Relaxed surfaces of Hf4ZnN2 (Cmcm)

Miller indices refer to the conventional cell with roughly a = 3.3 Å, b = 11.1 Å, c = 11.5 Å. A slab's termination, or an adsorbate's site, needn't be the most stable one. Unless it was free, the lattice is the bulk crystal's, which may come from another functional.

A (130) slab (32 Hf, 16 N and 8 Zn atoms), relaxed in r2SCAN:
56
Lattice="7.4184 0 0 0 11.4125 0 0 0 24.0084" pbc="T T F"
Zn 7.257 8.559 7.256
Hf 2.491 8.559 7.784
Hf 5.194 6.911 7.918
Hf 5.194 10.208 7.918
N 3.042 6.42 8.092
N 3.042 10.699 8.092
N 5.993 0.712 8.47
N 5.993 4.994 8.47
Hf 0.796 5.768 8.51
Hf 0.796 11.351 8.51
Hf 3.845 1.211 8.875
Zn 1.659 2.853 8.856
Hf 6.431 2.853 8.88
Hf 3.845 4.495 8.875
Hf 0.35 8.559 10.009
Zn 5.118 8.559 10
Hf 2.983 6.932 10.315
Hf 2.983 10.187 10.315
N 0.785 6.4 10.566
N 0.785 10.719 10.566
Hf 6.01 5.71 10.79
Hf 6.01 11.409 10.79
N 3.816 0.715 11.031
N 3.816 4.991 11.031
Hf 1.657 1.25 11.297
Hf 1.657 4.456 11.297
Hf 4.321 2.853 11.408
Zn 6.927 2.853 11.495
Zn 2.891 8.559 12.514
Hf 5.496 8.559 12.601
Hf 0.742 6.956 12.712
Hf 0.742 10.162 12.712
N 6.001 6.421 12.977
N 6.001 10.697 12.977
Hf 3.808 0.004 13.219
Hf 3.808 5.703 13.219
N 1.614 0.694 13.442
N 1.614 5.012 13.442
Hf 6.835 1.225 13.694
Hf 6.835 4.481 13.694
Hf 2.049 2.853 13.999
Zn 4.7 2.853 14.008
Hf 5.973 6.918 15.134
Hf 3.387 8.559 15.129
Hf 5.973 10.201 15.134
Zn 0.74 8.559 15.152
Hf 1.604 0.062 15.499
Hf 1.604 5.644 15.499
N 3.824 6.418 15.539
N 3.824 10.7 15.539
N 6.775 0.714 15.916
N 6.775 4.993 15.916
Hf 4.624 1.204 16.09
Hf 4.624 4.502 16.09
Hf 7.326 2.853 16.225
Zn 2.561 2.853 16.753

A (130) slab with O added as an adsorbate (32 Hf, 16 N, 1 O and 8 Zn atoms), relaxed in r2SCAN with the first 28 atoms held:
57
Lattice="7.4184 0 0 0 11.4125 0 0 0 24.0084" pbc="T T F"
Zn 7.257 8.559 6.006
Hf 2.491 8.559 6.534
Hf 5.194 6.911 6.668
Hf 5.194 10.208 6.668
N 3.042 6.42 6.842
N 3.042 10.699 6.842
N 5.993 0.712 7.22
N 5.993 4.994 7.22
Hf 0.796 5.768 7.26
Hf 0.796 11.351 7.26
Hf 3.845 1.211 7.625
Zn 1.659 2.853 7.606
Hf 6.431 2.853 7.63
Hf 3.845 4.495 7.625
Zn 5.118 8.559 8.75
Hf 0.35 8.559 8.759
Hf 2.983 6.932 9.065
Hf 2.983 10.187 9.065
N 0.785 6.4 9.316
N 0.785 10.719 9.316
Hf 6.01 5.71 9.54
Hf 6.01 11.409 9.54
N 3.816 0.715 9.781
N 3.816 4.991 9.781
Hf 1.657 1.25 10.047
Hf 1.657 4.456 10.047
Hf 4.321 2.853 10.158
Zn 6.927 2.853 10.245
Zn 2.891 8.559 11.258
Hf 5.496 8.559 11.352
Hf 0.742 6.96 11.466
Hf 0.742 10.159 11.466
N 6.005 6.418 11.734
N 6.005 10.701 11.734
Hf 3.81 0.007 11.967
Hf 3.81 5.7 11.967
N 1.61 0.694 12.196
N 1.61 5.012 12.196
Hf 6.839 1.233 12.451
Hf 6.839 4.473 12.45
Hf 2.083 2.853 12.695
Zn 4.708 2.853 12.742
Hf 5.962 6.922 13.886
Zn 0.732 8.56 13.939
Hf 3.376 8.56 13.875
Hf 5.962 10.197 13.886
Hf 1.635 0.077 14.254
Hf 1.635 5.629 14.255
N 3.834 6.414 14.291
N 3.835 10.705 14.291
N 6.797 0.703 14.619
N 6.797 5.004 14.619
Hf 4.639 1.249 14.881
Hf 4.64 4.458 14.881
Hf 7.273 2.853 15.055
Zn 2.455 2.854 15.371
O 5.475 2.854 15.996

A (130) slab with O added as an adsorbate (32 Hf, 16 N, 1 O and 8 Zn atoms), relaxed in r2SCAN with the first 28 atoms held:
57
Lattice="7.4184 0 0 0 11.4125 0 0 0 24.0084" pbc="T T F"
Zn 7.257 8.559 6.006
Hf 2.491 8.559 6.534
Hf 5.194 6.911 6.668
Hf 5.194 10.208 6.668
N 3.042 6.42 6.842
N 3.042 10.699 6.842
N 5.993 0.712 7.22
N 5.993 4.994 7.22
Hf 0.796 5.768 7.26
Hf 0.796 11.351 7.26
Hf 3.845 1.211 7.625
Zn 1.659 2.853 7.606
Hf 6.431 2.853 7.63
Hf 3.845 4.495 7.625
Zn 5.118 8.559 8.75
Hf 0.35 8.559 8.759
Hf 2.983 6.932 9.065
Hf 2.983 10.187 9.065
N 0.785 6.4 9.316
N 0.785 10.719 9.316
Hf 6.01 5.71 9.54
Hf 6.01 11.409 9.54
N 3.816 0.715 9.781
N 3.816 4.991 9.781
Hf 1.657 1.25 10.047
Hf 1.657 4.456 10.047
Hf 4.321 2.853 10.158
Zn 6.927 2.853 10.245
Zn 2.882 8.559 11.33
Hf 0.733 6.948 11.45
Hf 5.502 8.559 11.364
Hf 0.733 10.171 11.449
N 6.013 6.416 11.749
N 6.013 10.702 11.749
Hf 3.829 5.709 11.964
Hf 3.829 11.41 11.964
N 1.625 0.69 12.192
N 1.625 5.016 12.192
Hf 6.83 1.234 12.438
Hf 6.83 4.471 12.438
Hf 2.041 2.853 12.742
Zn 4.691 2.853 12.757
Zn 0.845 8.559 13.763
Hf 5.996 6.947 13.95
Hf 5.995 10.171 13.95
Hf 3.474 8.559 13.986
Hf 1.617 0.06 14.232
Hf 1.617 5.645 14.232
N 3.793 6.333 14.243
N 3.793 10.785 14.242
N 6.786 0.711 14.662
N 6.786 4.994 14.662
Hf 4.647 1.217 14.839
Hf 4.647 4.488 14.839
Hf 7.343 2.853 14.972
O 5.295 8.559 15.042
Zn 2.57 2.853 15.485

A (130) slab with CO added as an adsorbate (1 C, 32 Hf, 16 N, 1 O and 8 Zn atoms), relaxed in r2SCAN with the first 28 atoms held:
58
Lattice="7.4184 0 0 0 11.4125 0 0 0 24.0084" pbc="T T F"
Zn 7.257 8.559 6.006
Hf 2.491 8.559 6.534
Hf 5.194 6.911 6.668
Hf 5.194 10.208 6.668
N 3.042 6.42 6.842
N 3.042 10.699 6.842
N 5.993 0.712 7.22
N 5.993 4.994 7.22
Hf 0.796 5.768 7.26
Hf 0.796 11.351 7.26
Hf 3.845 1.211 7.625
Zn 1.659 2.853 7.606
Hf 6.431 2.853 7.63
Hf 3.845 4.495 7.625
Zn 5.118 8.559 8.75
Hf 0.35 8.559 8.759
Hf 2.983 6.932 9.065
Hf 2.983 10.187 9.065
N 0.785 6.4 9.316
N 0.785 10.719 9.316
Hf 6.01 5.71 9.54
Hf 6.01 11.409 9.54
N 3.816 0.715 9.781
N 3.816 4.991 9.781
Hf 1.657 1.25 10.047
Hf 1.657 4.456 10.047
Hf 4.321 2.853 10.158
Zn 6.927 2.853 10.245
Zn 2.893 8.562 11.245
Hf 5.5 8.561 11.325
Hf 0.747 6.963 11.457
Hf 0.739 10.158 11.462
N 6.004 6.416 11.719
N 5.996 10.704 11.727
Hf 3.808 0.007 11.96
Hf 3.817 5.689 11.966
N 1.618 0.696 12.208
N 1.618 5.006 12.22
Hf 6.848 1.231 12.45
Hf 6.849 4.478 12.448
Hf 2.095 2.847 12.699
Zn 4.726 2.88 12.783
Hf 5.968 6.957 13.84
Hf 3.355 8.546 13.857
Hf 5.956 10.185 13.86
Zn 0.727 8.571 13.952
Hf 1.605 0.057 14.252
Hf 1.591 5.634 14.269
N 3.806 6.426 14.256
N 3.805 10.665 14.252
N 6.769 0.68 14.602
N 6.798 5.047 14.588
Hf 4.598 1.189 14.901
Hf 4.658 4.578 14.946
Hf 7.134 2.829 15.128
Zn 2.454 2.877 15.437
C 5.076 2.703 16.199
O 5.61 3.773 16.755

A (130) slab with CO added as an adsorbate (1 C, 32 Hf, 16 N, 1 O and 8 Zn atoms), relaxed in r2SCAN with the first 28 atoms held:
58
Lattice="7.4184 0 0 0 11.4125 0 0 0 24.0084" pbc="T T F"
Zn 7.257 8.559 6.006
Hf 2.491 8.559 6.534
Hf 5.194 6.911 6.668
Hf 5.194 10.208 6.668
N 3.042 6.42 6.842
N 3.042 10.699 6.842
N 5.993 0.712 7.22
N 5.993 4.994 7.22
Hf 0.796 5.768 7.26
Hf 0.796 11.351 7.26
Hf 3.845 1.211 7.625
Zn 1.659 2.853 7.606
Hf 6.431 2.853 7.63
Hf 3.845 4.495 7.625
Zn 5.118 8.559 8.75
Hf 0.35 8.559 8.759
Hf 2.983 6.932 9.065
Hf 2.983 10.187 9.065
N 0.785 6.4 9.316
N 0.785 10.719 9.316
Hf 6.01 5.71 9.54
Hf 6.01 11.409 9.54
N 3.816 0.715 9.781
N 3.816 4.991 9.781
Hf 1.657 1.25 10.047
Hf 1.657 4.456 10.047
Hf 4.321 2.853 10.158
Zn 6.927 2.853 10.245
Zn 2.887 8.555 11.241
Hf 5.505 8.562 11.326
Hf 0.725 6.956 11.443
Hf 0.752 10.17 11.456
N 5.979 6.404 11.731
N 6.014 10.706 11.718
Hf 3.783 5.692 11.948
Hf 3.825 0.013 11.956
N 1.638 0.71 12.234
N 1.572 5.027 12.217
Hf 6.819 4.452 12.434
Hf 6.872 1.238 12.458
Zn 4.725 2.834 12.781
Hf 2.106 2.901 12.879
Hf 3.373 8.572 13.826
Hf 6.005 10.147 13.845
Hf 5.928 6.874 13.878
Zn 0.727 8.526 13.89
N 3.839 6.46 14.143
N 3.873 10.671 14.219
Hf 1.602 0.019 14.277
Hf 1.557 5.712 14.296
N 6.647 4.987 14.618
N 6.819 0.668 14.663
Hf 4.719 1.128 14.814
Hf 4.307 4.451 14.925
Hf 7.35 2.987 15.052
C 1.977 3.851 15.437
Zn 2.551 2.064 15.915
O 2.585 5.02 16.024

A (130) slab (40 Hf, 20 N and 10 Zn atoms), relaxed in r2SCAN:
70
Lattice="7.4184 0 0 0 11.4125 0 0 0 26.4668" pbc="T T F"
Zn 7.272 8.559 7.261
Hf 2.509 8.559 7.782
Hf 5.208 6.918 7.922
Hf 5.208 10.201 7.922
N 3.06 6.425 8.086
N 3.06 10.694 8.086
N 5.999 0.716 8.488
N 5.999 4.99 8.488
Hf 0.799 5.754 8.503
Hf 0.799 11.365 8.503
Zn 1.676 2.853 8.784
Hf 3.855 1.205 8.872
Hf 3.855 4.501 8.872
Hf 6.45 2.853 8.954
Hf 0.349 8.559 10.007
Zn 5.112 8.559 10.011
Hf 2.983 6.928 10.311
Hf 2.983 10.191 10.311
N 0.781 6.394 10.553
N 0.781 10.724 10.553
Hf 6.011 0.004 10.802
Hf 6.011 5.702 10.802
N 3.828 0.714 11.035
N 3.828 4.992 11.035
Hf 1.655 1.266 11.247
Hf 1.655 4.44 11.247
Hf 4.319 2.853 11.412
Zn 6.92 2.853 11.596
Zn 2.889 8.559 12.462
Hf 5.543 8.559 12.616
Hf 0.748 6.916 12.683
Hf 0.748 10.203 12.683
N 6.006 6.406 13.008
N 6.006 10.712 13.008
Hf 3.806 0 13.233
Hf 3.806 5.706 13.233
N 1.606 0.7 13.458
N 1.606 5.006 13.458
Hf 6.863 1.21 13.783
Hf 6.863 4.496 13.783
Hf 2.068 2.853 13.851
Zn 4.722 2.853 14.004
Zn 0.691 8.559 14.871
Hf 3.292 8.559 15.054
Hf 5.956 6.973 15.22
Hf 5.956 10.146 15.22
N 3.784 6.42 15.432
N 3.784 10.698 15.432
Hf 1.6 5.71 15.664
Hf 1.6 11.409 15.664
N 6.83 0.688 15.914
N 6.83 5.018 15.914
Hf 4.628 1.222 16.156
Hf 4.628 4.484 16.156
Zn 2.499 2.853 16.456
Hf 7.263 2.853 16.46
Hf 1.162 8.559 17.512
Hf 3.757 6.912 17.594
Hf 3.757 10.207 17.594
Zn 5.936 8.559 17.682
Hf 6.813 0.048 17.964
Hf 6.813 5.658 17.964
N 1.612 6.422 17.979
N 1.612 10.696 17.979
N 4.552 0.719 18.381
N 4.552 4.988 18.381
Hf 2.403 1.211 18.545
Hf 2.403 4.495 18.545
Hf 5.102 2.853 18.685
Zn 0.34 2.853 19.206

A (023) slab (64 Hf, 32 N and 16 Zn atoms), relaxed in r2SCAN:
112
Lattice="6.6064 0 0 1.6516 20.1144 0 0 0 27.5303" pbc="T T F"
Hf 3.303 2.093 7.921
Hf 1.652 16.974 7.856
Hf 3.215 19.714 7.919
Hf 6.696 19.714 7.918
Hf 6.606 2.183 7.957
Hf 3.303 6.21 8.47
Hf 6.607 6.185 8.474
N 1.647 7.556 8.75
N 4.959 7.556 8.747
Zn 1.694 4.038 8.869
Zn 4.913 4.039 8.87
Zn 1.651 14.258 8.884
Zn 4.956 14.19 9.019
N 3.243 17.719 8.954
N 6.668 17.719 8.956
N 3.303 0.421 9.205
N 6.606 0.481 9.258
N 1.649 10.631 9.337
Hf 3.304 9.085 9.355
Hf 6.606 9.078 9.351
N 4.957 10.628 9.35
Hf 3.293 12.113 9.659
Hf 6.616 12.11 9.658
Hf 4.956 18.503 10.043
Hf 3.267 15.911 10.333
Hf 6.643 15.91 10.336
Hf 1.651 18.673 10.271
Hf 1.663 1.303 10.622
Hf 4.944 1.303 10.62
Hf 3.302 4.143 11.048
Hf 6.607 4.133 11.023
Hf 4.96 6.749 10.966
Hf 1.646 6.753 10.969
Hf 1.661 10.574 11.62
Hf 4.944 10.574 11.619
N 3.304 12.047 11.899
N 6.605 12.039 11.883
N 3.303 2.12 12.034
N 6.607 2.117 12.03
Zn 3.306 8.462 12.16
Zn 6.604 8.477 12.168
Hf 1.647 13.637 12.208
Hf 4.96 13.618 12.218
N 1.651 5.032 12.328
N 4.955 5.03 12.328
Zn 3.396 18.78 12.296
Zn 6.514 18.777 12.299
N 3.302 15.219 12.458
N 6.608 15.225 12.466
Hf 1.656 16.721 12.83
Hf 4.95 16.669 12.817
Hf 1.641 3.015 13.234
Hf 4.965 3.015 13.231
Hf 6.606 0.365 13.43
Hf 3.304 0.427 13.481
Hf 3.303 5.859 13.77
Hf 6.607 5.851 13.76
Hf 6.606 11.283 14.05
Hf 3.304 11.346 14.1
Hf 1.662 8.696 14.296
Hf 4.944 8.695 14.299
Hf 3.298 15.104 14.7
Hf 6.612 15.156 14.713
N 1.653 16.606 15.073
N 4.954 16.6 15.065
N 1.652 6.679 15.202
N 4.954 6.68 15.202
Zn 1.559 13.045 15.234
Zn 5.047 13.048 15.231
Hf 3.308 18.188 15.322
Hf 6.602 18.206 15.312
Zn 3.306 3.233 15.362
Zn 6.604 3.248 15.371
N 3.303 9.593 15.5
N 6.606 9.59 15.497
N 1.65 19.777 15.631
N 4.956 19.786 15.647
Hf 1.642 1.136 15.91
Hf 4.965 1.136 15.911
Hf 3.302 7.578 16.507
Hf 6.607 7.568 16.482
Hf 1.657 4.958 16.562
Hf 4.949 4.961 16.564
Hf 1.641 10.408 16.909
Hf 4.966 10.407 16.91
Hf 1.688 15.914 17.198
Hf 4.918 15.915 17.194
Hf 3.304 13.151 17.259
Hf 6.605 13.322 17.487
Hf 1.662 19.712 17.872
Hf 4.945 19.714 17.873
N 1.654 1.08 18.194
N 4.952 1.083 18.18
Hf 3.303 2.633 18.179
Hf 6.606 2.625 18.175
N 3.303 11.23 18.272
N 6.606 11.29 18.326
Zn 6.606 17.634 18.511
N 1.712 14.106 18.576
N 4.893 14.106 18.574
Zn 3.304 17.566 18.647
Zn 1.61 7.672 18.662
Zn 4.997 7.671 18.661
N 1.656 4.155 18.78
N 4.95 4.154 18.784
Hf 3.303 5.525 19.056
Hf 6.607 5.501 19.06
Hf 3.304 9.527 19.573
Hf 6.606 9.617 19.61
Hf 1.74 12.111 19.611
Hf 4.866 12.111 19.612
Hf 3.303 14.851 19.675

A (001) slab (8 Hf, 4 N and 2 Zn atoms), relaxed in r2SCAN with the first 5 atoms held:
14
Lattice="3.3032 0 0 1.6516 5.5211 0 0 0 24.7825" pbc="T T F"
Zn 3.303 1.223 11.576
Hf 3.303 4.67 11.576
Hf 1.652 2.63 13.206
N 3.303 4.05 13.732
Hf 0 0 14.429
Hf 3.303 2.885 7.534
N 1.652 1.487 7.999
Hf 3.303 0.045 8.75
N 3.303 4.037 9.37
Hf 1.652 2.661 9.966
N 1.652 1.509 15.08
Hf 3.303 2.958 15.727
Hf 1.652 0.697 17.073
Zn 1.652 3.903 17.75

A (112) slab (32 Hf, 16 N and 8 Zn atoms), relaxed in r2SCAN:
56
Lattice="5.7629 0 0 1.8934 13.0501 0 0 0 26.1309" pbc="T T F"
Zn 1.139 2.642 7.679
Hf 2.974 4.575 7.736
N 3.936 0.005 7.942
N 1.809 6.094 8.434
Hf 4.514 1.848 8.639
Hf 3.947 13.009 8.64
Hf 3.737 10.018 9.05
Hf 6.687 11.517 9.004
Hf 5.812 4.961 9.106
Hf 1.368 8.073 9.089
N 3.87 3.87 9.578
Zn 4.593 7.616 9.783
N 4.809 11.55 10.229
Hf 2.032 2.754 10.254
N 1.938 9.904 10.339
Hf 2.798 5.673 10.375
Zn 0.205 0.77 10.631
N 0.933 4.628 11.05
Hf 3.474 0.332 11.444
Hf 3.025 11.437 11.524
Hf 4.787 3.423 11.664
Hf 5.794 9.959 11.675
Hf 2.814 8.484 11.8
Hf 6.047 6.65 11.904
N 2.909 2.289 12.348
Zn 3.644 6.111 12.878
Hf 1.811 4.115 12.983
N 3.87 10.02 13.042
Hf 1.112 1.261 13.148
N 6.709 8.406 13.089
Zn 6.935 12.315 13.253
N 5.776 3.087 13.783
Hf 4.532 11.776 14.227
Hf 2.002 9.942 14.331
Hf 3.899 1.953 14.467
Hf 4.785 8.467 14.456
Hf 1.791 6.989 14.607
Hf 5.211 5.044 14.686
N 1.99 0.748 15.081
Zn 2.718 4.606 15.5
N 2.878 8.522 15.792
Hf 2.018 12.753 15.756
Hf 0.891 2.622 15.877
N 5.77 6.876 15.902
Zn 5.986 10.81 16.348
N 4.816 1.506 16.553
Hf 2.874 0.415 17.025
Hf 3.448 10.353 17.042
Hf 3.892 6.909 17.127
Hf 6.842 8.408 17.081
Hf 4.172 3.528 17.492
Hf 0.869 5.417 17.491
N 3.007 12.332 17.697
N 4.75 5.371 18.189
Hf 5.711 0.8 18.395
Zn 1.784 2.734 18.452

A (012) slab (40 Hf, 20 N and 10 Zn atoms), relaxed in r2SCAN:
70
Lattice="3.3032 0 0 0 24.859 0 0 0 27.6187" pbc="T T F"
N 0 3.387 7.772
Zn 1.652 24.612 8.136
Hf 1.652 4.368 8.394
Hf 0 12.579 8.494
Hf 0 16.633 8.516
N 1.652 18.015 8.618
Hf 1.652 10.035 8.785
N 1.652 21.119 8.819
Hf 0 22.616 8.934
Hf 0 1.753 8.991
Hf 0 7.28 8.974
Hf 0 19.592 9.031
Zn 1.652 14.563 9.207
N 0 11.08 9.993
N 1.652 8.215 10.131
Zn 0 4.866 10.669
Hf 1.652 17.517 10.924
Hf 1.652 21.397 11.085
N 0 1.285 11.244
Hf 0 9.272 11.209
N 0 22.889 11.153
Hf 1.652 24.531 11.22
Hf 1.652 12.12 11.265
Hf 0 14.946 11.334
Hf 1.652 2.818 11.401
Hf 1.652 6.677 11.761
Zn 0 19.376 11.885
N 1.652 16.001 12.499
N 0 13.06 12.57
Zn 1.652 9.644 13.334
Hf 0 22.459 13.42
Hf 0 1.473 13.467
Hf 1.652 14.118 13.649
N 1.652 2.956 13.65
Hf 0 4.57 13.809
Hf 0 17 13.809
N 1.652 6.185 13.969
Hf 1.652 19.882 13.969
Hf 0 7.667 14.152
Hf 0 11.541 14.198
Zn 1.652 24.356 14.285
N 0 20.94 15.048
N 1.652 17.999 15.12
Zn 0 14.624 15.733
Hf 1.652 2.464 15.858
Hf 1.652 6.323 16.217
Hf 0 19.054 16.284
N 0 7.856 16.375
Hf 1.652 9.469 16.398
Hf 1.652 21.88 16.354
Hf 0 24.728 16.409
N 0 11.111 16.466
Hf 1.652 12.603 16.533
Hf 1.652 16.483 16.694
Zn 0 4.275 16.95
N 1.652 0.926 17.488
N 0 22.92 17.626
Zn 1.652 19.437 18.411
Hf 0 1.86 18.644
Hf 0 7.387 18.628
Hf 0 14.408 18.588
Hf 0 11.384 18.685
N 1.652 12.881 18.799
Hf 1.652 23.965 18.834
N 1.652 15.985 19.001
Hf 0 17.367 19.103
Hf 0 21.421 19.124
Hf 1.652 4.773 19.225
Zn 1.652 9.388 19.483
N 0 5.754 19.847

A (011) slab (24 Hf, 12 N and 6 Zn atoms), relaxed in r2SCAN with the first 18 atoms held:
42
Lattice="3.3032 0 0 0 15.8801 0 0 0 27.091" pbc="T T F"
Hf 0 14.16 11.323
Hf 1.652 8.628 11.468
Zn 0 6.478 11.59
Hf 1.652 0.869 11.655
N 0 9.993 12.123
Hf 0 3.577 12.695
Hf 1.652 11.517 12.695
N 0 13.041 13.267
Hf 1.652 6.285 13.735
Zn 0 0.677 13.8
Hf 1.652 14.407 13.922
Hf 0 8.875 14.067
N 1.652 4.099 14.237
N 0 6.895 15.121
Hf 1.652 2.119 15.291
Hf 0 12.467 15.436
Hf 0 4.709 15.623
Zn 1.652 10.317 15.558
Zn 1.652 2.516 7.374
Hf 0 4.887 7.587
N 1.652 6.175 8.104
Hf 0 7.583 8.962
Hf 1.652 15.653 8.975
N 1.652 9.111 9.248
Zn 1.652 12.776 9.545
Hf 0 2.433 9.629
Hf 0 10.498 9.874
Hf 1.652 4.992 10.145
N 0 0.271 10.277
N 1.652 3.036 11.119
N 1.652 13.81 16.125
Hf 1.652 7.409 16.647
Hf 0 15.361 16.563
N 1.652 0.93 17.314
Hf 0 10.142 17.664
Hf 0 2.21 17.845
Zn 1.652 4.427 17.799
Hf 1.652 12.673 18.045
N 0 8.015 18.195
N 1.652 10.666 18.896
Hf 0 6.109 19.13
Hf 1.652 8.617 19.603

A (023) slab (32 Hf, 16 N and 8 Zn atoms), relaxed in r2SCAN with the first 22 atoms held:
56
Lattice="3.3032 0 0 1.6516 20.1144 0 0 0 27.2303" pbc="T T F"
Hf 1.652 10.565 11.566
N 3.303 12.032 11.939
N 3.303 2.124 12.041
Zn 3.303 8.481 12.109
Hf 1.652 13.639 12.199
Zn 3.303 18.798 12.288
N 1.652 5.04 12.356
N 3.303 15.246 12.459
Hf 1.652 16.714 12.832
Hf 1.652 2.995 13.28
Hf 3.303 0.391 13.465
Hf 3.303 5.855 13.765
Hf 3.303 11.319 14.065
Hf 1.652 8.715 14.25
Hf 3.303 15.111 14.698
N 1.652 16.579 15.071
N 1.652 6.671 15.174
Zn 1.652 13.027 15.242
Hf 3.303 18.186 15.331
Zn 3.303 3.23 15.421
N 3.303 9.586 15.489
N 1.652 19.792 15.592
Hf 1.652 16.976 7.751
Hf 3.303 2.164 7.93
Hf 3.303 19.7 7.858
Hf 3.303 6.184 8.463
N 1.652 7.542 8.725
Zn 1.652 14.272 8.836
Zn 1.652 4.037 8.916
N 3.303 17.707 8.965
N 3.303 0.485 9.208
Hf 3.303 9.086 9.314
N 1.652 10.63 9.299
Hf 3.303 12.117 9.648
Hf 1.652 18.62 10.153
Hf 3.303 15.915 10.334
Hf 1.652 1.338 10.62
Hf 1.652 6.748 10.956
Hf 3.303 4.146 11.078
Hf 1.652 1.139 15.913
Hf 3.303 7.566 16.466
Hf 1.652 4.967 16.564
Hf 1.652 10.349 16.895
Hf 3.303 13.206 17.337
Hf 1.652 15.792 17.274
Hf 1.652 19.759 17.854
N 1.652 1.123 18.202
Hf 3.303 2.656 18.193
N 3.303 11.273 18.306
N 1.652 13.931 18.432
Zn 3.303 17.661 18.366
Zn 1.652 7.694 18.631
N 1.652 4.184 18.791
Hf 3.303 5.544 19.06
Hf 3.303 9.582 19.594
Hf 1.652 12.127 19.581

A (012) slab (40 Hf, 20 N and 10 Zn atoms), relaxed in r2SCAN:
70
Lattice="3.3032 0 0 0 24.859 0 0 0 27.7282" pbc="T T F"
Zn 0 19.917 7.675
N 0 1.128 7.911
Hf 1.652 7.659 8.489
Hf 0 24.058 8.489
Hf 1.652 11.895 8.572
Hf 1.652 2.061 8.712
Hf 0 5.084 8.704
N 0 13.292 8.701
N 0 16.466 8.977
Zn 0 9.727 9.12
Hf 1.652 14.864 9.144
Hf 1.652 17.962 9.126
Hf 1.652 21.4 9.28
N 1.652 6.082 9.928
N 0 3.257 10.061
Zn 1.652 24.665 10.617
Hf 0 12.706 10.989
Hf 1.652 4.244 11.101
Hf 0 7.173 11.208
Hf 0 16.554 11.239
Hf 1.652 10.084 11.292
N 1.652 18.016 11.355
Hf 0 19.633 11.493
N 1.652 21.236 11.493
Hf 0 22.743 11.593
Hf 0 1.66 11.696
Zn 1.652 14.527 12.026
N 1.652 8.167 12.508
N 0 11.115 12.5
Zn 0 4.753 13.204
Hf 0 9.199 13.597
Hf 1.652 17.559 13.614
Hf 1.652 21.417 13.699
N 0 22.914 13.825
N 0 1.276 13.903
Hf 1.652 12.095 13.864
Hf 1.652 24.524 13.864
Hf 1.652 2.773 14.03
Hf 1.652 6.631 14.114
Hf 0 14.991 14.131
Zn 0 19.437 14.525
N 0 13.075 15.229
N 1.652 16.023 15.22
Zn 1.652 9.663 15.702
Hf 0 22.53 16.032
Hf 0 1.447 16.135
N 1.652 2.954 16.235
Hf 0 4.557 16.235
N 1.652 6.174 16.373
Hf 1.652 14.106 16.436
Hf 0 7.636 16.49
Hf 0 17.017 16.52
Hf 1.652 19.946 16.628
Hf 0 11.484 16.739
Zn 1.652 24.384 17.111
N 0 20.933 17.667
N 1.652 18.108 17.8
Hf 1.652 2.79 18.449
Hf 1.652 6.228 18.602
Hf 1.652 9.326 18.584
Zn 0 14.463 18.608
N 0 7.724 18.751
N 0 10.898 19.027
Hf 0 19.106 19.024
Hf 1.652 22.129 19.016
Hf 0 0.132 19.24
Hf 1.652 12.295 19.156
Hf 1.652 16.531 19.239
N 0 23.062 19.817
Zn 0 4.273 20.053

A (133) slab (40 Hf, 20 N and 10 Zn atoms), relaxed in r2SCAN with the first 25 atoms held:
70
Lattice="7.4184 0 0 -0.7997 13.5882 0 0 0 25.2854" pbc="T T F"
N 2.198 5.512 10.768
Hf 4.358 6.106 10.818
N 4.404 10.468 11.044
Zn 6.508 7.632 11.46
Hf 1.737 7.547 11.591
Hf 2.206 10.92 11.63
Hf 3.475 0.704 11.668
Zn 6.122 0.619 11.799
N 0.009 11.371 12.215
Hf 0.854 2.145 12.441
N 3.014 2.739 12.491
Hf 4.358 8.844 12.587
Hf 5.212 3.458 12.662
Hf 5.267 11.66 12.736
N -0.009 4.178 12.833
Hf 2.152 4.772 12.883
N 2.198 9.134 13.108
Zn 4.302 6.298 13.525
Hf 6.949 6.213 13.656
Hf 0 9.585 13.694
Hf 0.469 12.957 13.733
Zn 3.116 12.873 13.864
N 5.221 10.037 14.28
Hf 6.067 0.81 14.506
N 0.808 1.404 14.556
Zn 3.106 3.315 7.51
Hf 0.483 3.613 7.713
Hf 7.326 0.081 7.85
N 5.315 0.304 8.283
N -0.053 5.532 8.284
Hf 5.189 4.833 8.36
Hf 3.227 0.65 8.484
Hf 1.313 11.46 8.539
Hf 2.2 6.133 8.732
N 4.402 6.894 8.67
Hf 6.51 7.406 8.79
N 6.622 11.92 9.009
Zn 1.255 8.89 9.227
Hf 5.72 2.11 9.53
Hf 3.867 8.881 9.549
Zn 0.961 1.919 9.682
Hf 4.454 12.259 9.67
N 2.229 12.701 10.114
Hf 3.038 3.459 10.301
Hf 6.582 10.209 10.434
N 5.204 4.082 10.451
Hf -0.028 4.816 10.63
Hf 0.113 13.015 10.737
Hf 2.163 7.485 14.599
Hf 3.025 2.112 14.69
Hf 3.021 10.37 14.82
N 5.198 2.839 14.867
Hf -0.061 3.459 15.022
N 0.084 7.794 15.273
Zn 2.069 4.934 15.574
Hf 4.7 4.883 15.845
Hf 5.072 8.261 15.786
Hf 5.751 11.625 15.777
Zn 0.939 11.652 16.099
N 2.917 8.72 16.182
Hf 3.102 13.119 16.539
N 6.009 0.029 16.648
Hf 0.784 0.801 16.596
Hf -0.118 6.206 16.809
Hf 0.989 9.103 16.766
Hf 5.201 2.089 16.938
N 5.356 6.539 16.875
N 3.019 1.412 17.032
Hf 2.495 3.332 17.614
Zn -0.114 3.524 17.817
